Relaxed structures: F-43m CuBr(110) on Pm-3m CsPbF3(110)

3 cells of CuBr(110) on 2 of CsPbF3(110), with [1-1-2] along [1-10]; the film is strained by −1.4% and −1.4% in the plane and +1.7% along its normal. The learned potential PET-MAD placed the film on the substrate, for up to three pairs of terminations. DFT then relaxed up to 6 Å on each side of the interface, with the rest of the substrate held and the rest of the film rigid, and the same atoms of each slab alone.

The interface (36 Br, 12 Cs, 36 Cu, 36 F and 12 Pb atoms), relaxed in r2SCAN+rVV10:
132
Lattice="0 6.7903 0 -9.603 0 0 0 0 57.6" pbc="T T F"
F -7.203 2.374 7.264
F -2.401 2.374 7.264
Pb -7.207 0.246 7.987
Pb -2.405 0.246 7.987
Cs -4.803 3.562 8.281
Cs -0.001 3.562 8.281
F -9.601 0.367 8.374
F -4.8 0.367 8.374
F -7.217 5.195 9.696
F -2.416 5.195 9.696
F -7.204 1.35 9.909
F -2.403 1.35 9.909
Cs -9.599 0.016 11.43
Cs -4.798 0.016 11.43
Pb -7.195 3.43 11.38
Pb -2.393 3.43 11.38
F -9.585 3.486 11.585
F -4.784 3.486 11.585
F -7.202 1.698 13.066
F -2.401 1.698 13.066
F -7.202 5.093 13.066
F -2.401 5.093 13.066
Pb -7.202 0 14.764
F -4.801 0 14.764
Pb -2.401 0 14.764
F 0 0 14.764
Cs -4.801 3.395 14.764
Cs 0 3.395 14.764
F -7.202 1.698 16.462
F -2.401 1.698 16.462
F -7.202 5.093 16.462
F -2.401 5.093 16.462
Cs -4.801 0 18.159
Cs 0 0 18.159
Pb -7.202 3.395 18.159
F -4.801 3.395 18.159
Pb -2.401 3.395 18.159
F 0 3.395 18.159
F -7.202 1.698 19.857
F -2.401 1.698 19.857
F -7.202 5.093 19.857
F -2.401 5.093 19.857
F -9.53 0.071 21.304
F -4.724 0.13 21.285
Cs -0.013 3.361 21.418
Pb -2.385 0.034 21.508
Cs -4.821 3.379 21.458
Pb -7.167 6.78 21.567
F -7.278 4.543 22.749
F -7.317 1.771 23.222
F -2.416 1.903 23.174
F -2.627 5.011 23.222
F -0.162 3.817 24.411
F -4.904 3.583 24.464
Cs -0.061 0.238 24.587
Cs -4.678 0.281 24.806
Pb -7.278 3.663 24.786
Pb -2.459 3.59 24.911
F -7.136 5.877 25.108
F -2.323 5.674 26.066
Br -5.462 3.82 27.825
Br -2.282 1.548 27.879
Br -8.841 5.852 27.922
Cu -1.693 5.889 27.929
Cu -4.232 2.193 29.188
Cu -7.446 4.282 29.169
Cu -1.805 2.643 29.932
Cu -7.965 6.741 29.915
Br -5.529 0.293 29.994
Br -8.809 2.442 29.992
Cu -4.923 4.55 30.007
Br -2.393 5.004 30.029
Cu -4.615 1.629 31.738
Cu -7.923 3.838 31.689
Cu -1.477 6.115 31.936
Br -2.224 1.635 32.1
Br -8.664 6.111 32.135
Br -5.511 3.845 32.194
Cu -7.807 0.549 34.041
Br -5.381 0.585 34.041
Br -8.582 2.849 34.041
Cu -1.405 2.813 34.041
Cu -4.606 5.076 34.041
Br -2.18 5.112 34.041
Cu -4.606 1.681 36.063
Br -2.18 1.717 36.062
Cu -7.807 3.944 36.063
Br -5.381 3.981 36.062
Br -8.582 6.244 36.062
Cu -1.405 6.208 36.063
Cu -7.807 0.549 38.084
Br -5.381 0.585 38.084
Br -8.582 2.849 38.084
Cu -1.405 2.813 38.084
Cu -4.606 5.076 38.084
Br -2.18 5.112 38.084
Cu -4.606 1.681 40.105
Br -2.18 1.717 40.105
Cu -7.807 3.944 40.105
Br -5.381 3.981 40.105
Br -8.582 6.244 40.105
Cu -1.405 6.208 40.105
Cu -7.807 0.549 42.127
Br -5.381 0.585 42.126
Br -8.582 2.849 42.126
Cu -1.405 2.813 42.127
Cu -4.606 5.076 42.127
Br -2.18 5.112 42.126
Cu -4.606 1.681 44.148
Br -2.18 1.717 44.148
Cu -7.807 3.944 44.148
Br -5.381 3.981 44.148
Br -8.582 6.244 44.148
Cu -1.405 6.208 44.148
Br -5.494 0.428 45.999
Br -8.695 2.692 45.999
Br -2.293 4.955 45.999
Cu -7.88 0.447 46.453
Cu -1.478 2.71 46.453
Cu -4.679 4.974 46.453
Br -2.449 1.351 48.128
Br -5.65 3.614 48.128
Br -8.851 5.878 48.128
Cu -4.997 1.145 48.238
Cu -8.198 3.409 48.238
Cu -1.796 5.672 48.238
Cu -7.532 0.926 49.039
Cu -1.13 3.19 49.039
Cu -4.331 5.453 49.039
Br -5.604 0.263 50.334
Br -8.805 2.526 50.334
Br -2.403 4.79 50.334

The strained slab of F-43m CuBr(110) alone (36 Br and 36 Cu atoms), relaxed in r2SCAN+rVV10:
72
Lattice="0 6.7903 0 -9.603 0 0 0 0 35.84" pbc="T T F"
Br -2.426 1.378 6.676
Br -5.638 3.628 6.677
Br -8.802 5.946 6.67
Cu -4.371 2.018 7.969
Cu -7.583 4.294 7.957
Cu -1.165 6.544 7.957
Cu -1.851 2.233 8.787
Cu -5.05 4.497 8.78
Cu -8.245 6.768 8.796
Br -5.678 0.187 8.905
Br -8.882 2.461 8.895
Br -2.478 4.718 8.886
Cu -7.894 3.827 10.547
Cu -1.49 6.081 10.546
Cu -4.688 1.558 10.557
Br -2.309 1.53 11.031
Br -5.511 3.796 11.027
Br -8.714 6.058 11.033
Cu -7.82 0.526 12.877
Br -5.394 0.562 12.876
Br -8.595 2.825 12.876
Cu -1.418 2.789 12.877
Cu -4.619 5.053 12.877
Br -2.193 5.089 12.876
Cu -4.619 1.657 14.898
Br -2.193 1.694 14.898
Cu -7.82 3.921 14.898
Br -5.394 3.957 14.898
Br -8.595 6.221 14.898
Cu -1.418 6.184 14.898
Cu -7.82 0.526 16.919
Br -5.394 0.562 16.919
Br -8.595 2.825 16.919
Cu -1.418 2.789 16.919
Cu -4.619 5.053 16.919
Br -2.193 5.089 16.919
Cu -4.619 1.657 18.941
Br -2.193 1.694 18.94
Cu -7.82 3.921 18.941
Br -5.394 3.957 18.94
Br -8.595 6.221 18.94
Cu -1.418 6.184 18.941
Cu -7.82 0.526 20.962
Br -5.394 0.562 20.962
Br -8.595 2.825 20.962
Cu -1.418 2.789 20.962
Cu -4.619 5.053 20.962
Br -2.193 5.089 20.962
Cu -4.619 1.657 22.983
Br -2.193 1.694 22.983
Cu -7.82 3.921 22.983
Br -5.394 3.957 22.983
Br -8.595 6.221 22.983
Cu -1.418 6.184 22.983
Br -5.507 0.405 24.834
Br -8.708 2.668 24.834
Br -2.306 4.932 24.834
Cu -7.893 0.424 25.288
Cu -1.491 2.687 25.288
Cu -4.692 4.95 25.288
Br -2.462 1.327 26.963
Br -5.663 3.591 26.963
Br -8.864 5.854 26.963
Cu -5.01 1.122 27.073
Cu -8.211 3.385 27.073
Cu -1.809 5.649 27.073
Cu -7.545 0.903 27.874
Cu -1.143 3.166 27.874
Cu -4.344 5.43 27.874
Br -5.617 0.24 29.17
Br -8.818 2.503 29.17
Br -2.416 4.766 29.17
